Relaxed crystal structures

La2SiN3 (Cmce), relaxed in r2SCAN:
{"group": "Cmce", "cell": {"a": 5.465, "b": 10.934, "c": 12.015}, "sites": [["La", "8f", 0, 0.0592, 0.141], ["La", "8f", 0, 0.1391, 0.572], ["Si", "8f", 0, 0.2437, 0.3328], ["N", "8e", 0.25, 0.2764, 0.25], ["N", "8f", 0, 0.0847, 0.3615], ["N", "8f", 0, 0.1577, 0.9477]]}
